Relaxed surfaces of NaPb8Li6Cl24 (P-1)

Miller indices refer to the conventional cell with roughly a = 14.3 Å, b = 15.7 Å, c = 15.7 Å, alpha = 141.7°, beta = 83.1°, gamma = 82.5°. A slab's termination, or an adsorbate's site, needn't be the most stable one. Unless it was free, the lattice is the bulk crystal's, which may come from another functional.

A (11-1) slab (96 Cl, 24 Li, 4 Na and 32 Pb atoms), relaxed in r2SCAN with the first 85 atoms held:
156
Lattice="10.4191 0 0 0.3614 19.9773 0 0 0 34.9667" pbc="T T F"
Cl 3.37 7.683 11.841
Pb 9.523 4.672 12.036
Cl 9.566 12.068 12.123
Cl 3.991 17.39 12.106
Pb 4.408 4.557 12.163
Cl 3.656 1.588 12.558
Cl 10.159 1.877 12.607
Li 9.538 9.798 12.795
Pb 5.452 8.77 12.95
Cl 4.383 11.12 12.866
Cl 6.521 6.421 13.034
Li 1.365 7.743 13.105
Cl 0.745 15.664 13.293
Cl 7.248 15.953 13.341
Pb 6.495 12.983 13.737
Cl 6.912 0.151 13.794
Cl 1.338 5.473 13.777
Pb 1.381 12.869 13.863
Cl 7.533 9.858 14.059
Cl 1.052 9.838 14.207
Cl 4.086 14.199 14.43
Li 9.26 15.872 14.587
Li 7.123 17.957 14.639
Pb 2.93 16.879 14.747
Cl 1.839 19.511 14.73
Cl 8.504 3.879 14.779
Cl 4.48 3.975 15.136
Cl 4.53 8.395 15.239
Cl 9.23 13.589 15.276
Pb 3.73 1.064 15.493
Pb 9.174 0.733 15.595
Cl 9.164 17.915 15.861
Cl 5.211 18.133 15.933
Li 6.627 3.986 16.095
Cl 9.467 7.637 16.2
Pb 0.129 5.11 16.343
Cl 6.06 11.922 16.414
Cl 1.504 2.461 16.621
Cl 1.855 12.347 16.759
Cl 6.64 1.74 16.93
Na 6.945 8.849 17.12
Li 4.196 5.155 17.205
Pb 1.104 9.355 17.152
Cl 2.011 16.414 17.393
Cl 6.381 5.945 17.476
Cl 2.347 6.453 17.574
Li 4.056 12.077 17.618
Cl 7.139 15.779 17.825
Pb 8.178 13.156 17.941
Cl 9.216 10.532 18.057
Li 1.88 14.234 18.265
Cl 3.589 19.858 18.309
Cl 9.612 0.389 18.406
Cl 3.925 9.897 18.49
Li 1.379 1.179 18.678
Pb 4.832 16.956 18.731
Na 9.41 17.462 18.763
Cl 9.354 4.594 18.953
Cl 4.081 13.964 19.124
Cl 4.07 3.872 19.262
Pb 5.445 1.224 19.539
Cl 10.296 14.389 19.469
Cl 6.888 18.674 19.683
Li 9.367 2.347 19.787
Cl 0.725 8.178 19.95
Cl 7.191 8.396 20.022
Pb 6.82 5.601 20.288
Pb 1.844 5.27 20.39
Cl 7.125 12.722 20.607
Cl 1.406 17.916 20.644
Cl 1.095 2.359 20.747
Cl 7.49 2.454 21.104
Pb 3.006 9.432 21.136
Cl 4.097 6.8 21.153
Li 9.232 8.354 21.243
Li 7.095 10.439 21.296
Cl 1.85 12.112 21.452
Cl 4.884 16.473 21.676
Cl 8.822 16.453 21.824
Pb 4.555 13.442 22.02
Cl 4.237 0.861 22.106
Cl 9.082 6.183 22.089
Pb 9.86 13.328 22.146
Cl 9.107 10.358 22.542
Cl 5.191 10.647 22.59
Cl 7.971 8.012 6.615
Li 6.639 6.533 7.62
Cl 4.36 6.789 7.724
Pb 2.527 4.801 7.971
Cl 1.039 7.036 8.17
Cl 8.343 11.23 8.498
Cl 4.231 11.609 8.532
Cl 3.904 15.885 8.825
Na 3.332 9.082 8.909
Pb 9.152 8.403 9.01
Cl 8.886 2.349 9.096
Cl 4.693 3.653 9.333
Cl 9.423 15.204 9.388
Li 7.059 3.637 9.498
Cl 7.821 5.826 9.489
Li 6.282 11.564 9.524
Pb 10.575 12.525 9.564
Li 4.143 13.666 9.631
Cl 6.215 19.185 9.833
Cl 2.224 19.602 9.97
Cl 1.097 10.002 10.054
Pb 1.905 16.762 10.408
Cl 1.591 4.158 10.506
Pb 7.238 16.458 10.516
Cl 6.375 9.215 10.611
Cl 6.241 13.552 10.863
Pb 7.976 0.613 11.107
Cl 2.319 13.657 11.142
Li 4.283 19.559 11.089
Li 1.609 1.613 11.239
Cl 9.406 18.024 11.309
Cl 6.818 3.283 11.898
Cl 9.746 7.623 11.942
Li 4.607 18.593 22.675
Pb 0.498 17.545 22.897
Cl 1.535 15.199 22.991
Li 6.817 16.477 22.993
Cl 9.869 19.824 22.966
Cl 1.758 5.083 23.337
Cl 5.91 4.681 23.371
Cl 1.847 9.216 23.795
Cl 6.766 14.348 23.975
Cl 2.658 18.451 24.021
Cl 6.629 18.545 24.023
Pb 6.107 1.874 24.069
Pb 1.111 1.653 24.282
Li 3.824 4.962 24.486
Cl 7.032 8.29 24.639
Cl 9.069 2.925 24.712
Pb 8.274 5.736 24.663
Li 1.699 7.02 24.71
Cl 3.657 12.811 24.742
Cl 10.135 12.823 25.02
Cl 9.947 17.064 25.231
Cl 3.742 2.703 25.263
Pb 9.089 9.965 25.367
Pb 4.016 9.743 25.469
Cl 3.721 6.943 25.852
Cl 10.2 7.322 26.002
Li 1.826 12.816 26.229
Li 10.052 14.816 26.335
Cl 6.808 11.396 26.433
Cl 0.777 0.33 26.525
Pb 5.767 13.999 26.496
Na 2.173 17.639 26.665
Pb 7.274 18.236 26.654
Cl 6.257 0.81 26.793
Cl 4.908 16.987 26.837
Cl 2.094 10.637 27.121
Cl 1.749 14.945 27.207
Cl 8.05 15.146 27.468

A (02-1) slab (96 Cl, 24 Li, 4 Na and 32 Pb atoms), relaxed in r2SCAN with the first 50 atoms held:
156
Lattice="14.3633 0 0 -5.8815 20.9443 0 0 0 28.4192" pbc="T T F"
Cl 11.828 6.708 11.683
Pb 7.575 2.524 12.315
Pb -3.583 16.518 12.648
Li 4.099 4.383 12.703
Pb 3.692 16.096 12.732
Li 7.519 18.435 12.741
Li 0.39 18.624 12.713
Li 11.657 4.662 12.813
Pb -1.488 9.174 12.827
Na 5.541 9.307 12.758
Li 9.471 11.437 12.808
Pb 0.401 2.081 12.974
Cl 1.058 7.718 13.139
Cl 9.808 0.675 13.318
Cl 8.082 7.859 13.319
Cl 6.012 14.599 13.344
Cl 2.891 0.77 13.372
Cl -0.772 14.805 13.517
Li 2.301 12.481 13.557
Cl 9.448 4.353 13.738
Cl -1.673 18.249 13.9
Cl 5.44 18.21 13.901
Cl 0.25 11.337 14.045
Cl 7.375 11.262 13.983
Cl 2.172 4.202 14.102
Cl 5.838 4.069 14.317
Cl 1.878 17.878 14.374
Cl 9.117 17.953 14.436
Cl 3.801 10.966 14.519
Cl 11.052 11.005 14.518
Cl 12.925 3.918 14.681
Cl 2.9 14.41 14.902
Li -0.172 16.734 14.863
Cl 5.119 7.501 15.047
Cl -0.072 0.412 15.1
Cl -1.798 7.596 15.101
Cl -3.884 14.617 15.075
Cl 6.953 0.553 15.28
Pb 7.61 6.19 15.445
Li 10.716 3.609 15.607
Li 7.021 17.778 15.611
Pb 3.616 20.041 15.593
Li 3.911 3.888 15.717
Li 1.739 10.592 15.706
Li 8.973 10.781 15.678
Pb -1.564 13.119 15.687
Na -3.413 19.909 15.661
Pb 5.712 12.697 15.772
Pb 0.435 5.747 16.105
Cl 10.545 1.563 16.736
Cl 1.835 10.514 6.836
Cl 3.946 4.293 7.531
Cl 2.193 14.467 7.742
Cl 7.381 17.808 7.727
Cl 13.212 0.49 7.76
Cl 11.065 3.147 7.914
Cl -0.024 17.331 7.883
Li 0.029 10.284 8.117
Cl 9.137 10.529 8.142
Cl 3.932 19.747 8.101
Cl -1.072 20.855 8.117
Cl 8.664 14.266 8.205
Li 5.2 17.846 8.311
Cl 10.072 6.37 8.354
Cl 3.085 7.564 8.524
Li 6.967 10.538 8.706
Li 9.22 4.163 8.892
Pb 2.74 12.079 8.874
Li -2.079 17.416 8.858
Pb 1.223 19.594 9.02
Pb 8.763 19.626 9.056
Li 2.585 3.605 9.21
Pb 5.377 5.836 9.198
Cl 5.607 12.299 9.187
Pb 10.542 12.664 9.188
Na 12.391 5.193 9.34
Cl -0.279 12.165 9.407
Pb 11.211 1.039 9.572
Cl 8.34 1.898 9.707
Cl -0.224 8.534 9.758
Pb 0.438 15.004 9.798
Cl -2.474 15.364 9.819
Cl 1.416 1.775 9.973
Cl 6.505 8.659 9.992
Cl 4.812 16.311 9.98
Cl 1.107 5.237 10.425
Pb 6.974 14.576 10.474
Pb 9.217 7.731 10.607
Cl -2.836 18.696 10.635
Pb 3.819 0.473 10.716
Cl 7.838 5.097 10.715
Cl 4.757 3.326 10.77
Pb 1.962 7.627 10.77
Cl 1.453 17.463 10.987
Cl 8.391 17.003 11.08
Cl 12.402 3.144 11.2
Cl 2.941 9.915 11.193
Cl 10.699 10.2 11.165
Cl 2.514 13.681 11.447
Cl 7.523 20.427 11.4
Cl 9.47 13.436 11.627
Cl 4.21 6.596 11.749
Cl 0.543 20.757 11.78
Cl 1.586 8.458 16.639
Cl 3.8 1.675 16.67
Cl 7.021 15.78 16.792
Cl 8.969 8.788 17.019
Cl -0.385 15.535 16.973
Cl 9.972 5.126 17.219
Cl -0.812 19.3 17.226
Cl 8.101 12.212 17.339
Cl 5.793 19.015 17.255
Cl 0.676 11.752 17.432
Pb 6.049 0.644 17.649
Cl 3.253 4.945 17.649
Cl 0.172 3.174 17.705
Pb 4.191 7.798 17.703
Pb 13.157 0.54 17.812
Cl 4.965 10.519 17.784
Pb 9.518 14.639 17.945
Cl 6.903 3.034 17.994
Cl 6.594 6.496 18.447
Cl -2.684 12.904 18.439
Cl -4.376 20.556 18.427
Cl 4.603 13.851 18.6
Pb 1.69 14.211 18.621
Cl -0.33 6.373 18.712
Cl 2.353 20.682 18.661
Pb 11.163 7.232 18.848
Cl 2.408 17.05 19.012
Na 9.983 3.078 19.08
Pb 2.633 2.435 19.221
Li 5.425 4.666 19.209
Pb 5.95 16.551 19.231
Cl -3.478 16.916 19.232
Pb 0.906 9.621 19.399
Pb 7.729 9.59 19.363
Li 13.154 4.108 19.527
Pb -0.612 17.136 19.545
Li 4.208 11.8 19.561
Li -4.839 18.678 19.714
Cl 4.925 0.707 19.895
Cl 12.301 1.901 20.066
Li -3.072 11.369 20.108
Cl 7.828 14.949 20.214
Cl 3.201 8.36 20.302
Cl -1.803 9.468 20.318
Cl 7.355 18.686 20.277
Li 2.099 18.931 20.302
Cl 11.309 5.124 20.505
Cl 2.153 11.884 20.536
Cl 9.161 7.781 20.659
Cl 9.111 11.407 20.693
Cl -0.064 14.748 20.677
Cl 4.064 3.978 20.888
Cl 0.294 18.701 21.583

A (11-1) slab (96 Cl, 24 Li, 4 Na and 32 Pb atoms), relaxed in r2SCAN with the first 85 atoms held:
156
Lattice="10.4191 0 0 0.3614 19.9773 0 0 0 35.0183" pbc="T T F"
Cl 3.656 1.588 12.126
Li 9.538 9.798 12.363
Cl 4.383 11.12 12.433
Pb 5.452 8.77 12.518
Cl 6.521 6.421 12.602
Li 1.365 7.743 12.672
Cl 0.745 15.664 12.86
Cl 7.248 15.953 12.909
Cl 1.338 5.473 13.344
Pb 6.495 12.983 13.304
Cl 6.912 0.151 13.361
Pb 1.381 12.869 13.431
Cl 7.533 9.858 13.626
Cl 1.052 9.838 13.775
Cl 4.086 14.199 13.998
Li 9.26 15.872 14.155
Li 7.123 17.957 14.207
Cl 8.504 3.879 14.347
Pb 2.93 16.879 14.314
Cl 1.839 19.511 14.298
Cl 4.48 3.975 14.704
Cl 4.53 8.395 14.806
Cl 9.23 13.589 14.844
Pb 3.73 1.064 15.061
Pb 9.174 0.733 15.163
Cl 9.164 17.915 15.429
Cl 5.211 18.133 15.501
Li 6.627 3.986 15.663
Cl 9.467 7.637 15.767
Pb 0.129 5.11 15.911
Cl 6.06 11.922 15.982
Cl 1.504 2.461 16.188
Cl 1.855 12.347 16.327
Cl 6.64 1.74 16.498
Na 6.945 8.849 16.688
Pb 1.104 9.355 16.72
Li 4.196 5.155 16.773
Cl 6.381 5.945 17.044
Cl 2.011 16.414 16.961
Cl 2.347 6.453 17.141
Li 4.056 12.077 17.186
Cl 7.139 15.779 17.393
Pb 8.178 13.156 17.509
Cl 9.216 10.532 17.625
Li 1.88 14.234 17.832
Cl 3.589 19.858 17.877
Cl 9.612 0.389 17.974
Cl 3.925 9.897 18.057
Li 1.379 1.179 18.245
Pb 4.832 16.956 18.299
Na 9.41 17.462 18.33
Cl 9.354 4.594 18.521
Cl 4.081 13.964 18.692
Cl 4.07 3.872 18.83
Cl 10.296 14.389 19.036
Pb 5.445 1.224 19.107
Cl 6.888 18.674 19.251
Li 9.367 2.347 19.355
Cl 0.725 8.178 19.518
Cl 7.191 8.396 19.589
Pb 6.82 5.601 19.856
Pb 1.844 5.27 19.958
Cl 7.125 12.722 20.175
Cl 1.406 17.916 20.212
Cl 1.095 2.359 20.314
Cl 7.49 2.454 20.671
Cl 4.097 6.8 20.721
Pb 3.006 9.432 20.704
Li 9.232 8.354 20.811
Li 7.095 10.439 20.864
Cl 1.85 12.112 21.02
Cl 4.884 16.473 21.243
Cl 8.822 16.453 21.392
Pb 4.555 13.442 21.587
Cl 4.237 0.861 21.674
Cl 9.082 6.183 21.657
Pb 9.86 13.328 21.714
Cl 9.107 10.358 22.109
Cl 5.191 10.647 22.158
Li 4.571 18.568 22.346
Cl 9.834 19.89 22.417
Pb 0.484 17.541 22.501
Cl 1.553 15.192 22.585
Li 6.817 16.513 22.655
Cl 1.919 4.746 22.892
Pb 2.308 4.556 7.688
Cl 1.676 7.086 7.81
Cl 8.457 11.041 7.899
Cl 4.29 11.515 8.093
Cl 8.176 1.944 8.152
Cl 3.933 15.806 8.384
Cl 4.734 4.961 8.639
Li 7.043 3.848 8.758
Pb 9.341 8.3 8.828
Cl 8.769 5.462 8.854
Cl 9.429 15.13 8.903
Na 3.56 9.093 8.954
Li 6.399 11.391 9.036
Pb 10.548 12.545 9.064
Li 4.199 13.571 9.203
Cl 6.096 19.082 9.376
Cl 2.243 19.535 9.594
Cl 1.055 9.922 9.666
Cl 6.507 9.056 9.916
Pb 1.955 16.667 10
Cl 1.627 3.912 10.145
Pb 7.205 16.384 10.082
Cl 6.303 13.464 10.363
Pb 7.799 0.582 10.516
Cl 2.303 13.626 10.653
Cl 9.354 18.023 10.705
Li 4.267 19.476 10.752
Li 1.604 1.451 10.936
Cl 6.706 3.362 11.139
Cl 3.312 7.508 11.253
Cl 9.679 7.661 11.469
Cl 9.494 12.141 11.554
Pb 9.354 4.572 11.677
Cl 4.08 17.278 11.678
Pb 4.294 4.634 11.939
Cl 10.063 1.855 12.07
Cl 5.934 4.7 22.91
Cl 1.841 8.972 23.295
Cl 6.935 14.092 23.352
Pb 6.308 1.789 23.544
Pb 1.41 1.802 23.583
Cl 6.58 18.69 23.584
Cl 9.181 3.114 23.715
Cl 2.554 18.606 23.691
Li 3.976 4.767 24.229
Li 1.712 6.75 24.214
Cl 7.064 8.172 24.234
Pb 8.178 5.677 24.337
Cl 3.651 12.666 24.329
Cl 10.124 12.751 24.594
Cl 9.944 17.091 24.81
Cl 3.951 2.474 24.867
Pb 9.248 9.887 24.929
Pb 3.96 9.583 25.007
Cl 4.865 16.206 25.146
Cl 3.686 6.811 25.436
Cl 10.239 7.017 25.533
Li 1.804 12.701 25.803
Pb 5.932 13.773 25.897
Li 10.019 14.806 25.919
Cl 7.011 11.068 25.976
Cl 7.158 0.915 26.143
Cl 0.647 1.44 26.088
Li 8.961 2.45 26.076
Na 2.537 17.191 26.22
Pb 6.583 18.21 26.352
Cl 7.533 4.422 26.543
Cl 1.92 10.422 26.556
Cl 1.666 14.738 26.899
Cl 7.991 15.217 26.976
Cl 4.273 19.097 27.081

A (1-12) slab (96 Cl, 24 Li, 4 Na and 32 Pb atoms), relaxed in r2SCAN with the first 65 atoms held:
156
Lattice="14.1865 0 0 -5.3337 20.9129 0 0 0 29.0663" pbc="T T F"
Cl 3.366 5.144 11.652
Cl -0.457 18.941 11.712
Cl 1.381 12.046 11.805
Cl 7.74 16.265 11.838
Cl 11.101 2.448 11.853
Pb 6.128 14.002 12.542
Pb 1.193 6.499 12.636
Li 10.008 16.271 12.649
Pb 1.827 17.382 12.696
Pb -2.541 20.517 12.681
Li 13.282 2.175 12.787
Pb 5.269 3.398 12.792
Li 11.443 4.621 12.797
Pb 9.346 0.297 12.949
Pb 7.745 7.192 12.903
Pb 3.378 10.328 12.889
Li 9.383 11.438 12.936
Pb -0.923 13.708 13.043
Cl -0.563 4.349 13.732
Cl -2.535 11.445 13.746
Cl 3.824 15.663 13.78
Li 7.654 17.569 13.778
Cl -4.248 18.297 13.84
Cl 7.173 1.653 13.933
Cl 5.662 8.768 13.872
Cl 5.944 19.025 14.226
Cl 9.815 5.122 14.446
Cl -3.372 14.865 14.414
Cl 3.293 2.17 14.52
Cl 1.481 9.013 14.544
Cl 7.733 11.839 14.48
Cl -0.087 16.146 14.476
Cl 0.016 0.894 14.552
Cl 6.365 5.316 14.652
Cl -1.947 7.841 14.796
Cl 4.387 12.249 14.802
Cl 2.638 19.174 14.772
Cl 10.358 1.614 15.256
Cl 2.503 5.6 15.309
Cl 0.488 12.718 15.291
Cl 6.955 15.815 15.303
Cl -1.247 19.625 15.341
Cl 8.771 8.438 15.372
Pb 0.954 3.191 16.135
Pb 4.518 17.055 16.142
Li 4.72 5.891 16.219
Na -1.188 10.48 16.223
Li 4.209 0.873 16.3
Pb 10.538 6.797 16.294
Li 2.681 12.72 16.288
Pb 8.879 13.735 16.279
Li 0.607 14.868 16.303
Li 0.949 19.638 16.286
Pb 6.864 20.771 16.31
Na 8.078 3.113 16.366
Li 2.17 7.702 16.37
Pb -2.962 17.451 16.446
Pb 5.936 10.402 16.454
Cl 12.306 5.155 17.217
Cl 2.803 14.881 17.248
Cl 6.402 0.875 17.298
Cl 4.387 7.993 17.279
Cl 10.719 11.979 17.333
Cl 8.788 18.691 17.285
Cl 8.837 5.752 17.793
Cl 1.182 2.098 7.624
Cl 0.105 8.432 7.608
Cl -1.194 15.034 7.763
Cl 11.862 4.292 7.906
Cl 8.542 5.885 7.95
Cl 6.919 12.239 7.892
Cl 9.878 16.665 8.161
Cl 0.109 19.395 8.193
Cl 4.461 5.333 8.383
Cl 2.667 12.25 8.514
Cl 10.514 9.771 8.769
Pb -3.427 14.107 8.779
Pb 12.353 7.13 9.006
Pb 13.297 2.018 9.135
Li 6.557 5.859 9.115
Li 4.951 12.644 9.066
Cl 6.61 20.307 9.142
Pb -1.601 17.551 9.211
Na 2.796 3.406 9.358
Pb 9.532 3.95 9.398
Pb 0.613 10.495 9.437
Pb 7.891 10.42 9.621
Li 4.334 20.076 9.572
Na 8.178 18.137 9.663
Li 4.055 6.877 9.995
Li 0.57 20.718 10.016
Cl 8.124 0.792 10.254
Cl 0.084 5.446 10.279
Cl -1.635 12.235 10.256
Li 2.351 13.816 10.258
Cl 4.644 14.671 10.38
Cl -3.651 19.335 10.439
Cl 6.229 7.821 10.47
Cl 2.497 8.52 10.793
Cl 4.341 1.42 10.897
Cl 0.823 15.468 10.895
Li 11.413 10.24 10.97
Cl 7.221 4.545 11.13
Cl 10.491 5.915 11.094
Cl 8.694 12.752 11.11
Cl -2.719 15.424 11.109
Cl -1.012 8.689 11.232
Cl 5.427 11.438 11.216
Cl 0.836 1.863 11.31
Cl 4.001 18.598 11.293
Cl 9.375 9.341 12.03
Cl 2.662 1.381 17.918
Cl 0.635 8.626 17.904
Cl 6.669 12.763 17.97
Cl 3.305 11.197 18.123
Cl -0.837 15.587 18.056
Cl 1.731 18.296 18.119
Cl 13.333 1.744 18.242
Cl 5.372 4.731 18.249
Cl 5.152 19.462 18.159
Cl 11.224 8.412 18.25
Cl 9.801 15.484 18.489
Cl 1.209 4.796 18.771
Cl 9.358 2.512 18.927
Li 11.579 3.128 18.91
Cl 7.453 9.465 18.941
Li 9.733 10.322 18.853
Cl -0.108 11.854 18.859
Cl 5.784 16.184 19.019
Li 8.028 16.995 19.029
Cl -2.346 18.723 18.962
Pb 2.821 20.51 19.478
Pb -0.737 6.44 19.553
Pb -4.474 20.376 19.595
Pb 5.862 7.013 19.652
Pb -2.508 13.653 19.701
Pb 4.172 13.887 19.807
Pb 1.526 10.171 19.898
Pb 4.434 1.874 19.99
Li 9.29 4.592 20.06
Li 7.381 11.921 20.161
Pb 0.122 17.063 20.268
Li 5.577 18.235 20.275
Cl 3.122 8.344 20.587
Cl 11.622 4.671 20.672
Cl 9.689 11.851 20.662
Cl 7.947 18.549 20.779
Cl 0.277 20.553 20.836
Cl 2.111 15.405 20.987
Cl 7.538 5.569 21.183
Cl -0.297 9.142 21.281
Cl 2.361 1.077 21.441
Cl 3.702 18.911 21.422
Cl 2.393 11.814 21.518
Cl 5.983 13.05 21.58
Cl -1.809 15.483 21.581

A (01-1) slab (48 Cl, 12 Li, 2 Na and 16 Pb atoms), relaxed in r2SCAN with the first 26 atoms held:
78
Lattice="10.4191 0 0 -4.9674 13.2884 0 0 0 28.7204" pbc="T T F"
Cl 3.725 4.799 12.423
Cl 9.204 1.659 12.501
Cl -3.892 11.698 12.528
Cl 1.65 8.486 12.714
Na -1.37 10.207 12.831
Pb 6.134 3.475 12.878
Pb 1.019 3.495 13.048
Pb 4.471 9.849 13.19
Cl -1.551 5.031 13.439
Cl 6.778 8.392 13.477
Cl 4.021 1.591 13.704
Cl 1.045 11.92 13.731
Li 9.177 0.665 14.65
Li 1.519 7.702 14.927
Cl 7.172 1.654 15.439
Cl 5.698 4.786 15.443
Cl 1.494 5.325 15.351
Pb 5.09 0.103 15.524
Pb 7.816 6.748 15.524
Cl 4.522 11.743 15.496
Cl 0.691 1.753 15.552
Cl -0.485 8.709 15.605
Cl -1.959 11.841 15.609
Cl 3.72 8.17 15.697
Li 3.694 5.793 16.121
Li -3.964 12.83 16.398
Cl -1.188 5.018 7.296
Cl 3.265 1.524 7.395
Cl 7.013 8.216 7.422
Cl 1.735 12.126 7.591
Pb 7.253 3.535 8.113
Pb 1.48 3.395 8.162
Pb 3.57 10.292 8.232
Pb -1.58 10.03 8.306
Cl 3.577 5.139 8.437
Cl -3.937 11.555 8.432
Cl 9.224 1.72 8.493
Cl 1.463 8.599 8.614
Li 3.895 0.946 9.558
Li 6.747 7.48 9.556
Li 1.336 12.716 9.849
Cl 5.987 1.761 10.356
Cl 6.969 5.203 10.359
Cl -0.841 11.979 10.351
Pb 2.617 6.818 10.541
Cl 4.872 8.556 10.474
Pb -4.91 13.263 10.506
Cl 0.374 4.976 10.631
Cl -1.697 8.45 10.566
Cl 2.093 2.025 10.652
Cl 3.178 11.509 10.719
Li -1.507 6.159 11.319
Cl 4.074 1.606 17.28
Cl 1.27 11.959 17.345
Cl -1.605 5.019 17.619
Cl 6.742 8.607 17.553
Pb 0.83 3.597 17.954
Pb 4.117 10.026 18.052
Na 6.412 3.537 18.427
Cl 3.54 5.145 18.398
Pb -1.049 9.893 18.355
Cl -4.024 11.956 18.646
Cl 9.208 1.702 18.653
Cl 1.639 8.434 18.761
Li 3.969 0.885 19.746
Li 1.317 12.788 19.732
Li 6.661 7.65 19.795
Li -1.644 5.845 19.936
Cl 2.029 1.981 20.116
Cl 6.014 1.663 20.304
Cl 3.21 11.685 20.274
Cl -0.789 11.89 20.281
Cl 6.549 5.455 20.35
Cl -1.565 8.189 20.405
Pb 10.277 0.247 20.55
Cl 0.452 5.01 20.456
Pb 2.766 6.652 20.459
Cl 4.755 8.7 20.465

A (01-2) slab (96 Cl, 24 Li, 4 Na and 32 Pb atoms), relaxed in r2SCAN with the first 51 atoms held:
156
Lattice="14.3633 0 0 5.9824 20.7367 0 0 0 28.6333" pbc="T T F"
Cl 7.939 9.503 11.456
Cl 4.827 11.053 11.702
Cl 9.8 0.897 12.302
Cl 6.539 14.77 12.295
Cl 2.225 0.861 12.505
Cl 4.575 7.629 12.536
Cl 11.702 7.849 12.534
Cl 13.682 14.712 12.5
Pb 5.582 4.637 12.96
Pb 14.726 11.79 13.022
Pb 9.498 18.605 13.077
Na 16.832 18.668 13.212
Pb 12.771 5.28 13.428
Pb 7.639 11.858 13.447
Li 4.228 9.636 13.58
Cl 19.334 20.413 13.738
Cl 15.318 6.62 14.042
Cl 10.105 13.391 13.965
Cl 7.913 6.426 14.146
Cl 11.976 20.349 14.094
Cl 17.242 13.566 14.247
Li 9.629 1.949 14.389
Li 6.271 15.675 14.387
Li 11.398 8.85 14.595
Li 13.4 15.695 14.576
Li 2.071 1.829 14.664
Cl 7.421 2.863 14.732
Cl 16.54 10.082 14.741
Cl 9.302 10.017 14.814
Cl 11.322 16.846 14.844
Cl 18.572 16.847 14.805
Cl 14.507 3.221 14.897
Cl 3.811 3.431 15.037
Cl 5.728 10.542 15.13
Cl 12.978 10.542 15.091
Cl 14.998 17.372 15.12
Cl 10.897 3.789 15.202
Cl 7.76 17.307 15.193
Li 1.884 4.823 15.27
Li 12.902 18.539 15.339
Li 10.9 11.693 15.358
Li 8.689 4.702 15.546
Li 3.666 11.714 15.548
Cl 7.058 13.822 15.688
Cl 10.405 0.226 15.788
Cl 12.325 7.04 15.841
Cl 3 0.031 15.893
Cl 14.195 13.998 15.969
Cl 4.966 6.975 16.197
Li 5.709 17.752 16.355
Pb 16.662 15.531 16.488
Li 7.348 1.814 7.632
Li 16.626 8.605 7.656
Li 18.607 15.643 7.727
Li 11.645 15.807 7.688
Li 9.489 8.66 7.763
Cl 14.534 9.558 7.827
Cl 16.516 16.587 7.763
Cl 12.406 3.152 7.857
Cl 7.356 9.523 7.944
Cl 9.494 16.616 7.857
Cl 5.21 2.426 8.049
Cl 8.614 3.671 8.209
Cl 5.649 17.42 8.198
Cl 1.544 1.903 8.313
Cl 1.835 3.896 8.318
Cl 3.612 10.357 8.277
Cl 10.759 10.481 8.412
Cl 12.87 17.587 8.502
Cl 8.553 0.164 8.687
Cl 3.18 6.801 8.716
Cl 12.646 14.063 8.767
Cl 5.241 13.949 8.904
Cl 10.539 7.018 8.952
Li 6.536 3.901 9.247
Li 17.901 17.971 9.188
Li 15.931 10.879 9.308
Li 10.742 17.857 9.448
Li 13.732 4.002 9.465
Li 8.668 10.804 9.498
Pb 10.61 2.234 9.639
Pb 7.427 15.903 9.711
Pb 12.612 8.887 9.78
Pb 5.422 8.875 9.87
Pb 14.729 15.983 9.876
Cl 17.777 20.152 9.868
Na 3.855 1.774 10.351
Cl 6.587 5.961 10.391
Cl 13.839 6.115 10.436
Cl 8.638 12.932 10.372
Cl 15.793 12.955 10.395
Cl 10.548 19.835 10.622
Pb 11.222 13.751 11.212
Cl 17.524 16.578 11.165
Pb 13.454 20.586 11.2
Pb 14.173 0.095 11.305
Cl 6.36 2.603 11.343
Cl 15.431 9.598 11.32
Cl 13.353 2.791 11.432
Pb 2.074 6.801 11.355
Pb 18.338 13.879 11.409
Cl 10.215 16.461 11.382
Pb 9.117 6.803 11.48
Cl 7.216 18.173 11.475
Cl 3.156 4.235 11.633
Cl 12.338 11.201 11.638
Cl 10.37 4.405 11.782
Cl 14.448 18.113 11.776
Pb 5.558 1.412 16.287
Na 7.363 8.541 16.26
Pb 9.631 15.556 16.702
Pb 12.728 2.021 16.828
Pb 14.738 8.685 16.79
Cl 1.771 5.86 17.301
Cl 12.641 19.521 17.413
Cl 8.42 5.981 17.517
Cl 10.676 12.766 17.468
Cl 19.748 19.75 17.452
Cl 17.739 12.655 17.646
Cl 0.897 2.35 18.327
Cl 8.046 2.361 18.274
Cl 16.426 17.805 18.349
Cl 9.153 17.883 18.264
Cl 4.922 4.169 18.431
Cl 3.024 8.943 18.427
Cl 7.286 10.82 18.377
Cl 14.574 10.964 18.412
Cl 12.04 16.096 18.439
Cl 5.484 16.386 18.371
Pb 15.297 20.546 18.387
Pb 4.016 6.567 18.493
Cl 10.737 9.471 18.464
Pb 6.157 13.302 18.458
Pb 11.228 6.665 18.592
Pb 8.047 20.581 18.57
Cl 12.275 4.038 18.666
Pb 13.294 13.524 18.726
Cl 13.779 7.465 19.3
Cl 4.602 0.537 19.54
Na 14.793 4.866 19.464
Cl 8.458 14.592 19.523
Cl 11.691 0.62 19.641
Li 7.522 16.819 19.627
Pb 7.594 4.768 19.764
Cl 6.069 7.333 19.787
Pb 9.729 11.55 19.763
Pb 11.692 18.702 19.843
Pb 18.684 18.714 19.758
Pb 16.892 11.789 20.085
Cl 15.733 14.195 20.101
Cl 2.798 6.009 20.613
Cl 6.976 18.796 20.825
Cl 14.012 19.6 20.823
Cl 9.769 5.956 20.924
Cl 4.921 12.817 20.938
Cl 12.038 12.484 20.976
